Relaxed surfaces of La2Pd2Mg (P4/mbm)

Miller indices refer to the conventional cell with roughly a = 7.8 Å, c = 4.0 Å. A slab's termination, or an adsorbate's site, needn't be the most stable one. Unless it was free, the lattice is the bulk crystal's, which may come from another functional.

A (201) slab with La4Mg2 beyond the crystal's formula (La20Mg10Pd16), relaxed in r2SCAN+rVV10:
46
Lattice="7.8375 0 0 0 11.2252 0 0 0 27.7399" pbc="T T F"
La 5.035 0.718 7.934
La 6.722 6.33 7.934
Mg 0.089 2.911 8.403
Mg 3.83 8.524 8.403
La 2.585 5.287 8.779
La 1.333 10.899 8.779
Pd 2.892 2.17 9.022
Pd 1.027 7.783 9.022
Pd 6.807 0.878 10.116
Pd 4.949 6.49 10.116
La 5.271 3.396 10.649
La 6.485 9.008 10.649
Mg 3.893 0.142 11.066
Mg 0.026 5.754 11.066
La 1.39 2.519 11.554
La 2.529 8.132 11.554
Pd 2.907 5.06 11.753
Pd 1.012 10.672 11.753
Pd 6.816 3.733 13.129
Pd 4.94 9.345 13.129
La 6.489 0.643 13.388
La 5.267 6.255 13.388
Mg 3.919 3.017 13.87
Mg 0 8.63 13.87
La 1.349 5.391 14.352
La 2.57 11.004 14.352
Pd 1.022 2.301 14.611
Pd 2.897 7.914 14.611
Pd 4.93 0.974 15.986
Pd 6.826 6.587 15.986
La 6.447 3.515 16.186
La 5.309 9.128 16.186
Mg 7.812 0.28 16.674
Mg 3.944 5.892 16.674
La 2.567 2.638 17.091
La 1.352 8.251 17.091
Pd 1.03 5.156 17.624
Pd 2.888 10.769 17.624
Pd 4.945 3.864 18.718
Pd 6.811 9.476 18.718
La 5.252 0.747 18.961
La 6.504 6.36 18.961
Mg 7.749 3.123 19.337
Mg 4.008 8.736 19.337
La 2.803 5.316 19.806
La 1.116 10.929 19.806

A (201) slab with La6Mg3 beyond the crystal's formula (La32Mg16Pd26), relaxed in r2SCAN+rVV10:
74
Lattice="11.2252 0 0 0 15.6749 0 0 0 25.5252" pbc="T T F"
Pd 9.302 9.136 8.141
La 6.36 1.073 8.217
La 0.72 2.796 8.208
La 6.365 8.985 8.156
La 0.628 10.543 8.2
Mg 8.536 4.007 8.74
Mg 2.948 7.728 8.736
Mg 8.525 11.747 8.707
Mg 2.913 15.568 8.73
La 5.292 5.204 9.04
La 10.906 6.556 8.988
La 5.252 13.083 9.086
La 10.896 14.35 9.076
Pd 2.184 4.938 9.308
Pd 7.795 6.818 9.28
Pd 2.143 12.778 9.329
Pd 7.788 14.591 9.308
Pd 0.881 1.032 10.399
Pd 6.483 2.852 10.411
Pd 6.424 10.717 10.447
Pd 0.916 8.844 10.464
La 9.008 1.344 10.935
La 3.387 2.566 10.938
La 8.989 9.174 10.985
La 3.386 10.419 10.951
Mg 0.11 3.976 11.286
Mg 5.71 7.805 11.254
Mg 0.13 11.789 11.328
Mg 5.742 15.634 11.327
La 8.117 5.338 11.866
La 2.504 6.439 11.876
La 8.12 13.145 11.889
La 2.509 14.264 11.904
Pd 5.047 4.915 12.011
Pd 10.674 6.821 12.043
Pd 10.672 14.661 12.046
Pd 5.058 12.775 12.072
Pd 3.711 1.013 13.479
Pd 9.325 2.9 13.453
Pd 3.709 8.854 13.482
Pd 9.335 10.76 13.514
La 0.649 1.41 13.621
La 6.263 2.53 13.636
La 0.654 9.236 13.65
La 6.266 10.337 13.659
Mg 8.641 0.041 14.198
Mg 3.027 3.886 14.197
Mg 3.047 11.699 14.239
Mg 8.673 7.87 14.271
La 5.394 6.501 14.54
La 10.997 5.256 14.575
La 10.996 13.109 14.587
La 5.375 14.331 14.59
Pd 7.958 4.958 15.078
Pd 2.242 6.83 15.061
Pd 7.9 12.823 15.114
Pd 2.276 14.643 15.126
Pd 6.595 1.084 16.217
Pd 1.014 2.897 16.196
Pd 6.587 8.857 16.245
Pd 0.974 10.737 16.217
La 3.487 1.325 16.449
La 9.131 2.592 16.439
La 3.477 9.119 16.537
La 9.09 10.47 16.485
Mg 0.244 0.107 16.796
Mg 5.858 3.928 16.818
Mg 0.21 7.947 16.789
Mg 5.847 11.668 16.785
La 2.529 5.132 17.325
La 2.438 12.879 17.317
La 8.023 14.602 17.308
Pd 5.081 6.539 17.385
La 8.017 6.69 17.369

A (201) slab with La2Mg beyond the crystal's formula (La16Mg8Pd14), relaxed in r2SCAN+rVV10:
38
Lattice="7.8375 0 0 0 11.2252 0 0 0 25.5252" pbc="T T F"
Pd 5.208 6.583 8.138
La 5.029 3.653 8.153
La 6.609 9.132 8.183
Mg 3.799 0.213 8.74
Mg 7.814 5.806 8.721
La 2.641 8.177 9.004
La 1.287 2.536 9.062
Pd 2.864 5.064 9.271
Pd 1.002 10.645 9.318
Pd 6.773 3.689 10.449
Pd 4.928 9.408 10.464
La 6.493 0.647 10.947
La 5.248 6.254 10.984
Mg 3.884 2.977 11.259
Mg 0.047 8.605 11.292
La 1.405 5.379 11.851
La 2.516 10.993 11.875
Pd 1.001 2.309 12.038
Pd 2.895 7.943 12.041
Pd 4.942 0.968 13.485
Pd 6.837 6.602 13.487
La 5.322 9.143 13.65
La 6.432 3.532 13.674
Mg 7.791 0.305 14.234
Mg 3.954 5.934 14.266
La 2.589 2.657 14.541
La 1.345 8.264 14.578
Pd 1.065 5.222 15.076
Pd 2.909 10.728 15.061
Pd 6.835 9.491 16.207
Pd 4.974 3.847 16.254
La 5.196 0.734 16.521
La 6.55 6.374 16.464
Mg 0.023 3.104 16.804
Mg 4.038 8.697 16.785
La 1.229 11.004 17.342
Pd 2.629 2.327 17.387
La 2.809 5.257 17.372

A (201) slab with La2Mg beyond the crystal's formula (La32Mg16Pd30), relaxed in r2SCAN+rVV10:
78
Lattice="11.2252 0 0 0 15.6749 0 0 0 25.5252" pbc="T T F"
Pd 3.71 2.602 8.129
La 0.779 2.786 8.14
La 6.295 9.109 8.124
La 6.263 1.201 8.187
Pd 9.301 9.142 8.161
La 0.685 10.54 8.151
Pd 3.687 10.485 8.172
Mg 2.919 0.007 8.726
Mg 2.98 7.859 8.741
Mg 8.567 11.761 8.735
Mg 8.574 4.032 8.756
La 5.318 5.169 8.979
La 10.902 6.583 8.988
La 5.271 13.041 9.028
La 10.875 14.383 9.08
Pd 2.208 4.956 9.255
Pd 7.784 6.862 9.284
Pd 2.149 12.787 9.285
Pd 7.773 14.633 9.305
Pd 0.817 1.062 10.442
Pd 6.529 2.879 10.47
Pd 0.843 8.883 10.519
Pd 6.463 10.736 10.506
La 8.995 1.341 10.944
La 3.373 2.577 10.974
La 8.983 9.179 10.993
La 3.367 10.433 11.001
Mg 0.088 3.966 11.222
Mg 5.699 7.8 11.223
Mg 0.104 11.785 11.277
Mg 5.732 15.629 11.303
La 8.114 5.338 11.84
La 2.497 6.434 11.825
La 8.117 13.149 11.866
La 2.505 14.266 11.855
Pd 5.057 4.933 11.998
Pd 10.663 6.819 12.026
Pd 10.665 14.672 12.039
Pd 5.07 12.794 12.061
Pd 3.718 1.003 13.486
Pd 9.313 2.881 13.464
Pd 3.72 8.856 13.499
Pd 9.326 10.742 13.527
La 0.653 1.409 13.67
La 6.265 2.526 13.66
La 0.661 9.241 13.7
La 6.269 10.337 13.685
Mg 8.651 0.046 14.222
Mg 3.053 3.889 14.248
Mg 8.684 7.875 14.303
Mg 3.07 11.709 14.303
La 11.016 5.242 14.524
La 5.4 6.496 14.532
La 11.009 13.097 14.551
La 5.388 14.334 14.581
Pd 7.92 4.939 15.019
Pd 2.315 6.792 15.006
Pd 7.854 12.796 15.056
Pd 2.341 14.613 15.083
Pd 6.61 1.042 16.22
Pd 1.008 2.887 16.24
Pd 6.599 8.813 16.241
Pd 0.949 10.718 16.27
La 3.508 1.292 16.445
La 9.111 2.634 16.497
La 3.481 9.091 16.537
La 9.065 10.505 16.546
Mg 5.816 3.914 16.79
Mg 0.177 7.816 16.784
Mg 5.809 11.643 16.769
Mg 0.239 15.668 16.799
La 8.119 14.474 17.339
La 2.473 5.135 17.374
Pd 10.696 5.19 17.353
Pd 5.082 6.533 17.365
La 8.088 6.566 17.401
La 2.379 12.889 17.386
Pd 10.673 13.072 17.396

A (201) slab with La10Mg2 beyond the crystal's formula (La42Mg18Pd32), relaxed in r2SCAN+rVV10:
92
Lattice="11.2252 0 0 0 15.6749 0 0 0 27.7399" pbc="T T F"
La 6.418 1.103 7.921
La 0.585 2.829 7.932
La 6.333 8.93 7.93
La 0.689 10.642 7.913
La 2.902 15.477 7.921
Mg 8.486 4.04 8.425
Mg 2.895 7.745 8.407
Mg 8.514 11.803 8.429
La 5.24 5.231 8.773
La 10.896 6.504 8.785
La 5.332 13.081 8.782
La 10.821 14.324 8.81
Pd 2.142 4.956 9.029
Pd 7.759 6.788 9.017
Pd 2.197 12.78 8.952
Pd 7.831 14.629 9.065
Pd 0.935 0.986 10.053
Pd 6.479 2.892 10.147
Pd 0.874 8.875 10.118
Pd 6.473 10.701 10.125
La 3.37 2.565 10.631
La 3.379 10.419 10.634
La 9.005 1.369 10.661
La 8.993 9.169 10.661
Mg 5.708 15.657 11.02
Mg 0.124 3.966 11.083
Mg 5.734 7.81 11.056
Mg 0.121 11.77 11.065
La 2.507 14.285 11.534
La 8.11 5.315 11.572
La 2.509 6.46 11.563
La 8.127 13.138 11.571
Pd 5.035 4.924 11.754
Pd 10.671 6.828 11.761
Pd 5.058 12.757 11.77
Pd 10.673 14.678 11.776
Pd 3.728 1.017 13.122
Pd 9.354 2.898 13.13
Pd 3.725 8.866 13.117
Pd 9.349 10.738 13.128
La 0.652 1.354 13.4
La 6.241 2.563 13.38
La 0.644 9.191 13.396
La 6.26 10.398 13.381
Mg 8.63 0 13.87
Mg 3.013 3.917 13.876
Mg 8.63 7.837 13.87
Mg 3.021 11.758 13.864
La 5.39 6.484 14.344
La 5.382 14.321 14.34
La 11 5.277 14.359
La 11.019 13.112 14.36
Pd 7.91 4.937 14.611
Pd 2.309 6.809 14.623
Pd 7.905 12.777 14.61
Pd 2.306 14.658 14.618
Pd 6.586 0.997 15.964
Pd 0.976 2.918 15.97
Pd 6.589 8.847 15.979
Pd 0.999 10.75 15.986
La 3.527 1.39 16.206
La 9.132 2.537 16.169
La 3.525 9.215 16.176
La 9.149 10.36 16.168
Mg 0.326 0.018 16.72
Mg 5.914 3.905 16.675
Mg 0.3 7.865 16.684
Mg 5.91 11.709 16.657
La 2.655 5.256 17.106
La 8.266 6.506 17.079
La 2.664 13.11 17.108
La 8.255 14.306 17.079
Pd 10.787 4.974 17.615
Pd 5.16 6.8 17.622
Pd 10.78 12.783 17.593
Pd 5.099 14.689 17.687
Pd 9.428 1.046 18.675
Pd 9.5 8.887 18.723
Pd 3.892 10.719 18.711
Pd 3.837 2.895 18.788
La 6.438 1.351 18.929
La 0.702 2.594 18.958
La 6.364 9.171 18.955
La 0.794 10.444 18.967
Mg 8.745 3.872 19.311
Mg 3.139 7.93 19.332
Mg 8.773 11.635 19.315
La 3.132 0.198 19.819
La 5.345 5.033 19.827
La 10.926 6.745 19.809
La 5.449 12.846 19.808
La 10.841 14.572 19.819

A (201) slab with La2Mg4 beyond the crystal's formula (La18Mg12Pd16), relaxed in r2SCAN+rVV10:
46
Lattice="7.8375 0 0 0 11.2252 0 0 0 27.7399" pbc="T T F"
La 6.739 6.342 7.946
Mg 5.003 0.497 8.378
Mg 0.039 2.882 8.447
Mg 3.82 8.491 8.43
La 2.543 5.246 8.795
La 1.375 10.937 8.762
Pd 2.837 2.158 9.019
Pd 1.044 7.812 9.031
Pd 4.954 6.474 10.107
Pd 6.891 0.885 10.181
La 5.237 3.337 10.598
La 6.496 9.045 10.629
Mg 3.855 0.123 11.148
Mg 7.829 5.753 11.07
La 1.379 2.514 11.573
La 2.527 8.11 11.572
Pd 2.92 5.048 11.748
Pd 1.045 10.676 11.747
Pd 6.8 3.725 13.102
Pd 4.941 9.356 13.111
La 6.5 0.649 13.401
La 5.276 6.261 13.366
Mg 3.919 3.017 13.87
Mg 0 8.63 13.87
La 1.338 5.385 14.339
La 2.562 10.998 14.374
Pd 1.037 2.309 14.638
Pd 2.897 7.903 14.629
Pd 4.917 0.986 15.992
Pd 6.792 6.583 15.993
La 6.459 3.52 16.167
La 5.311 9.149 16.168
Mg 3.982 5.911 16.592
Mg 0.008 0.281 16.669
La 2.601 2.697 17.141
La 1.342 8.214 17.111
Pd 0.947 5.149 17.559
Pd 2.883 10.786 17.633
Pd 5 3.876 18.721
Pd 6.794 9.447 18.708
La 5.294 0.788 18.945
La 6.462 6.322 18.978
Mg 7.798 3.152 19.293
Mg 4.017 8.768 19.31
Mg 2.834 5.537 19.362
La 1.098 10.917 19.793
